Relaxed point defects in In6Se3S2 (R-3m)

Each is one defect in a periodic cell, named by the atoms that it adds and removes. Nearby atoms may have rearranged, and its site needn't be the most stable one. Unless it was free, the lattice is the bulk crystal's, which may come from another functional.

One S vacancy (In42S13Se21), relaxed in r2SCAN+rVV10:
76
Lattice="7.9765 6.9078 0 -9.9706 3.4539 0 -23.9295 4.6052 20.073" pbc="T T T"
Se -9.963 3.44 0.098
Se -5.992 3.456 0.082
Se -1.987 3.463 0.091
Se 2.011 3.451 0.086
Se -3.982 6.893 0.087
Se 0.006 6.899 0.142
Se 3.994 6.905 0.099
In -3.989 2.318 1.839
In -9.941 5.755 1.84
In -5.98 5.753 1.814
In -3.99 9.197 1.843
In -1.957 5.729 1.894
In 2.007 5.793 1.889
In -0.035 9.186 1.893
Se -11.957 4.611 3.296
Se -7.959 4.601 3.295
Se -3.999 4.612 3.294
Se -5.978 8.044 3.291
Se 0.068 4.565 3.389
Se -2.053 8.03 3.387
Se 2.007 8.12 3.376
In -11.961 6.923 5.548
In -5.995 10.367 5.546
In -9.971 3.439 5.552
In -9.969 10.365 5.571
In -7.695 6.737 5.832
In -5.979 3.833 5.88
In -4.307 6.735 5.869
S -17.918 5.743 7.382
S -14.035 5.699 7.359
S -9.984 5.844 7.367
S -8.015 9.193 7.37
S -3.908 9.175 7.371
S -11.959 9.258 7.376
In -11.973 4.607 8.826
In -7.779 4.727 8.779
In -5.995 7.799 8.759
In -14.162 8.176 8.775
In -15.961 4.569 8.88
In -10.004 8.084 8.877
In -11.935 11.525 8.881
In -13.955 3.317 10.918
In -19.834 6.981 10.922
In -12.086 6.971 10.914
In -15.962 6.851 11.031
In -17.997 10.406 11.034
In -13.913 10.394 11.03
In -9.973 10.371 11.029
S -13.948 5.661 12.426
S -21.866 5.818 12.43
S -20.043 9.258 12.407
S -17.94 5.75 12.547
S -15.955 9.212 12.478
S -11.968 9.227 12.537
S -8.003 9.213 12.555
In -21.933 8.067 14.306
In -19.944 4.622 14.415
In -15.929 4.606 14.413
In -13.984 7.999 14.386
In -18.003 8.13 14.403
In -19.967 11.493 14.411
In -15.883 11.532 14.406
Se -27.913 6.902 16.938
Se -23.921 6.9 16.95
Se -19.931 6.904 16.94
Se -21.937 10.35 16.946
Se -13.946 10.344 16.938
Se -25.941 10.375 16.929
Se -17.935 10.364 16.942
In -25.916 5.759 18.383
In -21.926 5.751 18.369
In -27.921 9.204 18.371
In -23.943 9.214 18.371
In -19.933 9.203 18.375
In -21.926 12.646 18.378
In -25.916 12.668 18.38

One In vacancy (In41S14Se21), relaxed in r2SCAN+rVV10:
76
Lattice="7.9765 6.9078 0 -9.9706 3.4539 0 -23.9295 4.6052 20.073" pbc="T T T"
Se -1.994 3.449 0.018
Se 1.993 3.443 0.014
Se -9.97 3.454 0.012
Se -5.986 3.454 0.016
Se -3.985 6.907 0.015
Se -0.008 6.917 0.014
Se 3.999 6.912 0.013
In -3.953 2.293 1.797
In -0.003 2.3 1.798
In -6.009 5.734 1.798
In -2.005 5.791 1.798
In 1.995 5.759 1.772
In -3.984 9.211 1.799
In -0.003 9.214 1.797
Se -7.997 4.598 3.249
Se -3.992 4.606 3.226
Se -0.008 4.617 3.221
Se -5.99 8.053 3.225
Se -1.996 8.08 3.249
Se 2.003 8.063 3.224
Se -11.947 4.595 3.251
In -6.063 3.456 5.599
In -11.938 6.842 5.599
In -8.034 6.85 5.604
In -3.954 6.971 5.6
In -5.915 10.346 5.604
In -10 10.432 5.602
S -13.959 5.747 7.509
S -17.933 5.751 7.511
S -9.976 5.771 7.513
S -5.99 5.756 7.507
S -11.962 9.211 7.509
S -7.978 9.21 7.513
S -4.003 9.197 7.512
In -11.95 4.589 8.936
In -8.007 4.593 8.935
In -9.968 8.025 8.95
In -5.963 8.082 8.947
In -11.965 11.538 8.935
In -15.993 4.614 8.951
In -13.965 8.058 8.959
In -13.961 3.463 11.05
In -19.937 6.911 11.063
In -15.956 6.906 11.054
In -11.955 6.905 11.057
In -17.935 10.367 11.051
In -13.952 10.373 11.054
In -9.968 10.356 11.052
S -21.929 5.77 12.542
S -17.957 5.761 12.547
S -13.961 5.764 12.54
S -15.95 9.209 12.534
S -11.967 9.214 12.54
S -7.978 9.214 12.543
S -19.939 9.206 12.551
In -19.942 4.608 14.441
In -15.95 4.605 14.443
In -21.934 8.063 14.439
In -17.938 8.062 14.442
In -13.959 8.059 14.438
In -19.936 11.515 14.441
In -15.945 11.512 14.436
Se -27.917 6.906 16.873
Se -23.929 6.897 16.871
Se -19.936 6.905 16.868
Se -25.919 10.355 16.873
Se -21.932 10.359 16.874
Se -17.938 10.364 16.87
Se -13.959 10.361 16.87
In -25.925 5.758 18.321
In -21.93 5.753 18.32
In -27.918 9.21 18.325
In -23.928 9.202 18.322
In -19.935 9.21 18.319
In -25.923 12.661 18.319
In -21.937 12.663 18.32

One Se vacancy (In42S14Se20), relaxed in r2SCAN+rVV10:
76
Lattice="7.9765 6.9078 0 -9.9706 3.4539 0 -23.9295 4.6052 20.073" pbc="T T T"
Se 3.986 7.014 0.049
Se -5.988 3.471 0.057
Se 1.93 3.57 0.09
Se -3.938 7.041 0.088
In -4.009 2.317 1.703
In 0.011 2.401 1.684
In -5.985 5.803 1.736
In -2.053 5.822 1.716
In -3.976 9.247 1.735
In 0.011 9.28 1.75
In 1.983 5.777 1.778
Se -11.946 4.667 3.146
Se -3.991 4.626 3.206
Se -8.015 4.673 3.215
Se -0.07 4.661 3.223
Se -5.974 8.104 3.242
Se -1.968 8.127 3.227
Se 1.984 8.092 3.24
In -9.984 3.485 5.567
In -5.982 3.478 5.601
In -11.972 6.91 5.583
In -8 6.939 5.605
In -3.96 6.919 5.61
In -9.977 10.369 5.571
In -5.965 10.399 5.604
S -17.943 5.769 7.524
S -5.967 5.787 7.548
S -13.988 5.787 7.586
S -9.973 5.785 7.58
S -11.966 9.183 7.574
S -7.959 9.23 7.558
S -4 9.209 7.556
In -15.972 4.608 9.034
In -11.983 4.613 9.021
In -7.973 4.62 9.013
In -13.96 8.079 9.041
In -9.952 8.066 9.041
In -5.985 8.08 9.035
In -11.951 11.517 9.005
In -19.951 6.911 11.079
In -13.991 3.463 11.159
In -15.928 6.921 11.165
In -11.972 6.938 11.186
In -13.954 10.346 11.189
In -9.962 10.334 11.154
In -17.902 10.376 11.172
S -17.973 5.79 12.545
S -21.929 5.794 12.561
S -19.932 9.173 12.599
S -7.98 9.214 12.626
S -13.864 5.688 12.703
S -16.034 9.155 12.703
S -11.928 9.341 12.687
In -21.91 7.952 14.379
In -17.965 7.958 14.377
In -19.953 4.725 14.533
In -25.945 8.047 14.617
In -19.932 11.501 14.619
In -15.988 11.413 14.739
In -13.835 7.992 14.786
Se -27.967 6.898 16.779
Se -24.036 6.925 16.751
In -19.946 7.879 16.819
Se -17.978 10.265 16.79
Se -13.914 10.345 16.804
Se -25.831 10.401 16.776
Se -21.828 10.241 16.87
In -21.838 5.897 18.207
In -28.026 9.348 18.214
In -25.995 5.676 18.252
In -23.894 9.202 18.277
In -21.894 12.577 18.29
In -25.938 12.69 18.281
Se -23.913 4.691 20.007
Se -25.941 8.138 20.028
Se -23.941 11.56 20.057
